Relaxed structures from a DFT study of a Ge dangling bond (backed by three Ge) near the interface of GeO2 on Ge(001)

They can include metastable forms and reference structures, such as a clean host or a free molecule. Learned potentials proposed many of the starting structures, and made any amorphous part.

A reaction's end (Ge124H7O63, charge +1), relaxed in HSE06:
194
Lattice="11.3532 0 0 0 11.3532 0 0.4811 -0.3806 28.5721" pbc="T T T"
O 4.991 4.85 0.12
H 4.325 9.305 0.083
O 5.802 0.546 0.571
O 3.092 2.892 0.822
O 8.577 8.223 0.808
H 11.135 5.426 0.996
Ge 7.2 1.35 1.325
Ge 9.74 9.476 1.323
Ge 2.075 7.487 1.405
Ge 1.966 1.662 1.464
Ge 4.276 4.028 1.516
Ge 3.902 9.223 1.534
Ge 10.179 4.365 1.561
Ge 7.444 7.114 1.665
Ge 0.171 8.423 2.686
Ge 3.056 11.21 2.746
Ge 8.6 11.193 2.668
Ge 0.179 2.75 2.779
Ge 5.907 2.78 2.832
Ge 2.969 5.624 2.791
Ge 5.751 8.362 2.889
Ge 8.733 5.608 3.043
Ge 10.064 1.266 4.106
Ge 4.493 1.271 4.192
Ge 1.547 4.201 4.217
Ge 1.522 9.895 4.17
Ge 7.195 9.868 4.198
Ge 7.251 4.166 4.32
Ge 4.403 6.924 4.307
Ge 10.213 7.051 4.289
Ge 3.021 2.736 5.556
Ge 8.701 2.693 5.611
Ge 2.958 8.434 5.598
Ge 8.68 8.465 5.591
Ge 0.107 11.264 5.609
Ge 5.817 5.547 5.727
Ge 0.199 5.589 5.704
Ge 5.857 11.261 5.681
Ge 1.568 1.34 6.982
Ge 10.097 4.141 7.041
Ge 7.274 7.031 7.023
Ge 4.4 9.829 7.033
Ge 7.287 1.316 7.076
Ge 4.395 4.11 7.083
Ge 1.606 7.013 7.088
Ge 10.068 9.852 7.063
Ge 2.976 -0.084 8.407
Ge 0.178 2.737 8.448
Ge 8.67 5.587 8.421
Ge 5.841 8.422 8.45
Ge 8.678 -0.094 8.508
Ge 5.847 2.718 8.476
Ge 3.009 5.572 8.494
Ge 0.144 8.417 8.461
Ge 7.262 4.184 9.847
Ge 1.588 9.842 9.839
Ge 4.391 1.304 9.855
Ge 10.127 1.327 9.891
Ge 1.575 4.145 9.899
Ge 4.45 6.994 9.888
Ge 10.072 6.985 9.869
Ge 7.237 9.835 9.902
Ge 8.702 2.796 11.248
Ge 0.196 -0.12 11.279
Ge 5.772 -0.111 11.286
Ge 3.015 2.725 11.307
Ge 5.847 5.556 11.299
Ge 11.492 5.571 11.283
Ge 3.02 8.445 11.259
Ge 8.661 8.4 11.302
Ge 7.198 1.403 12.57
Ge 1.59 7.013 12.63
Ge 1.626 1.261 12.717
Ge 4.421 4.159 12.739
Ge 10.101 4.165 12.742
Ge 7.233 6.977 12.725
Ge 10.128 9.817 12.682
Ge 4.381 9.839 12.77
Ge 8.623 -0.024 13.879
Ge 5.849 2.725 14.141
Ge 11.569 2.691 14.076
Ge 2.963 5.611 14.081
Ge 5.78 8.373 14.143
Ge 11.586 8.389 14.112
Ge 8.675 5.607 14.152
Ge 2.991 -0.111 14.269
Ge 7.313 9.87 15.3
Ge 10.06 1.258 15.361
Ge 1.624 4.123 15.482
Ge 10.184 6.967 15.542
Ge 4.518 1.268 15.648
Ge 7.259 4.171 15.557
Ge 4.275 7.024 15.613
Ge 1.556 9.775 15.708
Ge 9.171 8.947 16.543
Ge 10.89 10.767 16.695
Ge 8.949 2.893 16.777
Ge 6.03 -0.219 16.893
Ge 3.331 3.041 16.904
Ge 11.349 5.27 16.877
Ge 5.638 5.456 16.875
O 10.095 4.107 17.308
Ge 2.954 8.407 17.263
O 4.493 4.248 17.501
H 6.917 0.631 17.803
H 0.594 5.65 18.211
O 6.386 6.403 18.182
O 8.424 8.805 18.154
O 10.832 0.137 18.327
O 8.466 2.168 18.325
O 2.523 2.487 18.379
Ge 4.708 9.722 18.374
O 2.095 7.438 18.553
O 3.974 11.074 19.25
O 10.682 7.485 19.351
O 6.751 3.897 19.579
O 5.506 8.719 19.606
Ge 6.362 7.208 19.73
Ge 9.199 8.389 19.65
O 1.109 9.717 19.704
Ge 8.255 3.017 19.82
Ge 0.967 7.984 19.779
Ge 11.081 10.772 19.881
Ge 2.62 2.969 20.045
O 9.642 3.991 20.203
O 3.861 4.162 20.294
O 7.959 7.466 20.431
O 1.134 3.756 20.48
O 9.716 9.842 20.481
Ge 5.517 4.407 20.721
Ge 3.984 0.237 20.897
O 11.501 0.702 20.949
O 5.66 6.131 20.934
O 2.884 1.57 21.047
O 8.045 1.911 21.151
Ge 10.972 3.869 21.312
O 5.602 0.699 21.354
O 1.26 7.527 21.442
O 3.512 10.256 21.905
Ge 6.585 1.914 22.105
O 5.884 3.516 22.182
O 10.916 5.36 22.175
Ge 11.227 1.05 22.623
O 10.722 2.711 22.592
O 5.686 8.422 22.567
Ge 0.44 6.718 22.756
O 10.056 -0.05 23.236
Ge 4.439 9.518 23.168
O 3.41 2.769 23.638
O 10.455 7.547 23.581
O 1.256 0.929 23.692
O 7.006 1.521 23.736
O 7.705 6.423 23.67
Ge 6.112 7.174 23.733
O 4.668 6.148 23.932
O 1.703 6.285 23.894
H 3.929 3.473 24.036
O 3.247 8.642 24.096
O 5.058 10.814 24.157
Ge 3.199 6.958 24.512
Ge 6.583 0.109 24.648
Ge 2.095 2.156 24.58
Ge 9.222 6.761 24.553
O 7.937 10.356 24.648
Ge 9.549 -0.32 24.886
O 1.026 3.516 24.913
O 10.031 5.294 25.139
O 6.032 8.203 25.154
O 10.523 9.749 25.54
H 9.568 0.928 25.746
Ge 11.154 4.237 25.868
O 8.727 7.639 25.987
O 2.705 1.49 26.066
O 6.426 0.675 26.293
O 3.121 6.726 26.257
Ge 7.086 8.006 26.508
O 1.725 10.101 26.562
O 10.396 3.023 26.837
O 0.476 7.676 26.943
Ge 11.516 9.404 26.898
Ge 2.645 0.109 27.117
O 0.989 5.073 27.115
H 1.611 4.363 27.333
O 6.415 6.597 27.269
Ge 1.881 6.788 27.486
O 6.887 9.441 27.477
O 4.207 10.776 27.458
Ge 5.944 10.932 27.547
O 8.11 4.339 27.679
Ge 9.335 3.226 28.257
Ge 6.94 5.415 28.444
O 10.788 9.877 28.407
O 1.785 0.632 28.539
O 8.612 1.651 28.546

A reaction's end (Ge124H7O63, charge +1), relaxed in HSE06:
194
Lattice="11.3532 0 0 0 11.3532 0 0.4811 -0.3806 28.5721" pbc="T T T"
O 8.219 2.072 0.032
H 4.348 9.286 0.066
O 4.986 4.882 0.161
O 5.847 0.571 0.569
O 8.552 8.261 0.831
O 3.168 2.821 0.881
Ge 7.239 1.386 1.308
Ge 10.543 4.764 1.268
Ge 2.005 7.4 1.27
Ge 9.757 9.478 1.318
Ge 1.927 1.686 1.462
Ge 4.279 4.035 1.528
Ge 3.845 9.148 1.486
Ge 7.469 7.088 1.662
Ge 0.071 2.865 2.655
Ge 0.185 8.361 2.67
Ge 3.034 11.174 2.714
Ge 8.611 11.207 2.68
Ge 5.924 2.78 2.85
Ge 2.915 5.637 2.778
Ge 8.831 5.501 2.912
Ge 5.736 8.347 2.865
Ge 4.479 1.252 4.139
Ge 10.099 1.298 4.053
Ge 1.509 9.866 4.137
Ge 1.511 4.166 4.157
Ge 10.168 7.009 4.231
Ge 7.182 9.86 4.154
Ge 7.287 4.197 4.274
Ge 4.391 6.908 4.274
Ge 3.008 2.727 5.538
Ge 8.713 2.693 5.591
Ge 2.95 8.422 5.593
Ge 8.667 8.449 5.578
Ge 0.104 11.259 5.585
Ge 5.817 5.539 5.707
Ge 0.197 5.59 5.681
Ge 5.848 11.251 5.67
Ge 1.563 1.325 6.956
Ge 7.286 1.317 7.04
Ge 10.103 4.14 7.015
Ge 7.262 7.022 7.003
Ge 4.394 9.819 7.012
Ge 10.06 9.848 7.028
Ge 4.391 4.102 7.053
Ge 1.598 7.002 7.069
Ge 2.97 -0.09 8.409
Ge 0.177 2.727 8.446
Ge 8.668 5.583 8.419
Ge 8.671 -0.102 8.502
Ge 5.842 2.712 8.47
Ge 3.005 5.559 8.491
Ge 5.836 8.415 8.454
Ge 11.487 8.415 8.457
Ge 4.388 1.299 9.845
Ge 7.257 4.179 9.834
Ge 1.581 9.835 9.829
Ge 10.118 1.32 9.878
Ge 1.571 4.137 9.89
Ge 4.44 6.989 9.878
Ge 10.067 6.983 9.859
Ge 7.232 9.831 9.892
Ge 5.767 -0.115 11.295
Ge 11.541 -0.125 11.288
Ge 3.009 2.716 11.318
Ge 8.695 2.791 11.256
Ge 5.843 5.553 11.305
Ge 11.489 5.567 11.29
Ge 3.011 8.439 11.271
Ge 8.656 8.396 11.312
Ge 7.197 1.393 12.572
Ge 1.584 7.007 12.637
Ge 1.62 1.25 12.722
Ge 4.418 4.153 12.736
Ge 10.097 4.162 12.742
Ge 7.227 6.977 12.727
Ge 10.129 9.806 12.687
Ge 4.373 9.836 12.771
Ge 8.619 -0.036 13.898
Ge 11.563 2.688 14.093
Ge 2.961 5.605 14.098
Ge 11.586 8.384 14.136
Ge 5.846 2.719 14.15
Ge 8.673 5.605 14.166
Ge 5.772 8.368 14.159
Ge 2.982 -0.119 14.289
Ge 7.301 9.865 15.317
Ge 10.055 1.252 15.37
Ge 1.618 4.122 15.493
Ge 7.25 4.17 15.556
Ge 4.262 7.029 15.623
Ge 10.175 6.969 15.558
Ge 4.516 1.263 15.651
Ge 1.55 9.773 15.733
Ge 9.161 8.95 16.57
Ge 10.881 10.774 16.73
Ge 8.931 2.884 16.787
Ge 6.016 -0.223 16.914
Ge 3.326 3.033 16.919
Ge 11.343 5.268 16.899
Ge 5.636 5.461 16.885
O 10.085 4.1 17.28
Ge 2.945 8.401 17.297
O 4.489 4.248 17.487
H 6.912 0.635 17.805
H 0.58 5.626 18.241
O 6.377 6.431 18.168
O 8.418 8.81 18.174
O 8.44 2.168 18.323
O 10.804 0.143 18.352
O 2.534 2.458 18.382
Ge 4.699 9.723 18.407
O 2.082 7.42 18.559
O 10.679 7.483 19.324
O 3.962 11.073 19.267
O 6.759 3.921 19.572
O 5.52 8.725 19.616
O 1.096 9.711 19.642
Ge 6.359 7.203 19.742
Ge 9.202 8.379 19.669
Ge 8.251 3.023 19.828
Ge 0.955 7.982 19.793
Ge 11.083 10.771 19.908
Ge 2.619 2.953 20.056
O 9.657 3.98 20.161
O 3.87 4.141 20.257
O 1.129 3.748 20.435
O 7.961 7.444 20.431
O 9.724 9.827 20.5
Ge 5.513 4.401 20.721
Ge 3.982 0.228 20.925
O 5.627 6.128 20.915
O 11.532 0.682 20.973
O 2.882 1.562 21.061
O 8.04 1.91 21.146
O 5.606 0.71 21.326
Ge 10.977 3.881 21.295
O 1.235 7.579 21.461
O 3.522 10.23 21.905
Ge 6.584 1.911 22.111
O 10.921 5.41 22.076
O 5.891 3.517 22.174
Ge 11.262 1.074 22.65
O 10.713 2.72 22.553
O 5.686 8.406 22.586
Ge 0.429 6.725 22.774
Ge 4.435 9.495 23.189
O 10.086 -0.023 23.259
O 10.447 7.543 23.596
O 1.31 0.973 23.679
O 6.991 1.523 23.739
O 3.418 2.84 23.653
O 7.706 6.425 23.702
Ge 6.122 7.179 23.779
O 1.717 6.271 23.862
O 4.681 6.157 23.977
H 4.041 3.387 24.141
O 3.246 8.627 24.119
O 5.061 10.818 24.138
Ge 3.189 6.938 24.547
Ge 6.585 0.1 24.648
Ge 2.108 2.218 24.606
Ge 9.241 6.718 24.593
O 7.952 10.372 24.639
Ge 9.553 -0.275 24.907
O 0.974 3.507 24.882
O 10.053 5.251 25.084
O 6.05 8.237 25.178
H 5.379 4.129 25.611
O 10.501 9.793 25.589
H 9.541 0.987 25.746
H 5.557 3.418 25.752
O 2.79 1.5 26.042
Ge 11.213 4.276 25.96
O 8.739 7.622 26.017
O 6.42 0.673 26.29
O 3.06 6.705 26.276
Ge 7.107 8.013 26.529
O 1.725 10.165 26.53
O 10.335 3.014 26.782
Ge 11.54 9.447 26.912
O 11.801 7.732 26.975
Ge 2.671 0.143 27.105
O 0.844 5.088 27.176
O 6.411 6.611 27.287
Ge 1.715 6.598 27.41
O 6.905 9.45 27.5
O 4.217 10.789 27.504
Ge 5.956 10.937 27.556
O 8.091 4.306 27.708
Ge 9.431 3.29 28.288
Ge 6.955 5.41 28.435
O 10.824 9.917 28.443
O 1.8 0.644 28.531
